Relaxed point defects in YBaCuTe3 (Cmcm)

Each is one defect in a periodic cell, named by the atoms that it adds and removes. Nearby atoms may have rearranged, and its site needn't be the most stable one. Unless it was free, the lattice is the bulk crystal's, which may come from another functional.

One Te vacancy (Ba10Cu10Te29Y10), relaxed in r2SCAN:
59
Lattice="0 0 11.4292 -11.0855 -7.4696 0 22.1709 0 0" pbc="T T T"
Y -6.627 -7.441 0.02
Y 6.627 -7.441 0.02
Y 0 -0.027 0.047
Te 11.085 -2.054 0.73
Te 6.66 -2.028 0.716
Te 15.511 -2.028 0.716
Te -2.224 -1.978 0.761
Te 2.224 -1.978 0.761
Te -6.632 -6.396 2.857
Te -2.217 -6.444 2.857
Te 2.217 -6.444 2.857
Te 6.632 -6.396 2.857
Ba 0 -3.791 2.857
Ba 8.84 -3.759 2.857
Ba 13.331 -3.759 2.857
Ba -4.422 -3.732 2.857
Ba 4.422 -3.732 2.857
Cu 1.196 -0.587 2.857
Cu 20.975 -0.587 2.857
Cu 6.631 -0.467 2.857
Cu 11.085 -0.484 2.857
Cu 15.54 -0.467 2.857
Te 11.085 -2.054 4.984
Te -2.224 -1.978 4.953
Te 2.224 -1.978 4.953
Te 6.66 -2.028 4.998
Te 15.511 -2.028 4.998
Y -6.627 -7.441 5.695
Y 6.627 -7.441 5.695
Y 0 -0.027 5.667
Y 8.875 -0.001 5.716
Y 13.296 -0.001 5.716
Te -4.413 -5.422 6.433
Te 0 -5.442 6.432
Te 4.413 -5.422 6.433
Te 8.89 -5.43 6.384
Te 13.281 -5.43 6.384
Cu -8.887 -6.95 8.572
Cu -4.426 -6.973 8.572
Cu 0 -6.992 8.572
Cu 4.426 -6.973 8.572
Cu 8.887 -6.95 8.572
Ba -2.203 -3.686 8.572
Ba 2.203 -3.686 8.572
Ba 6.648 -3.723 8.572
Ba 11.085 -3.737 8.572
Ba 15.523 -3.723 8.572
Te 0 -0.995 8.572
Te 4.426 -1.004 8.572
Te 8.869 -1.046 8.572
Te 13.302 -1.046 8.572
Te 17.745 -1.004 8.572
Te -4.413 -5.422 10.711
Te 0 -5.442 10.712
Te 4.413 -5.422 10.711
Te 8.89 -5.43 10.759
Te 13.281 -5.43 10.759
Y 8.875 -0.001 11.428
Y 13.296 -0.001 11.428
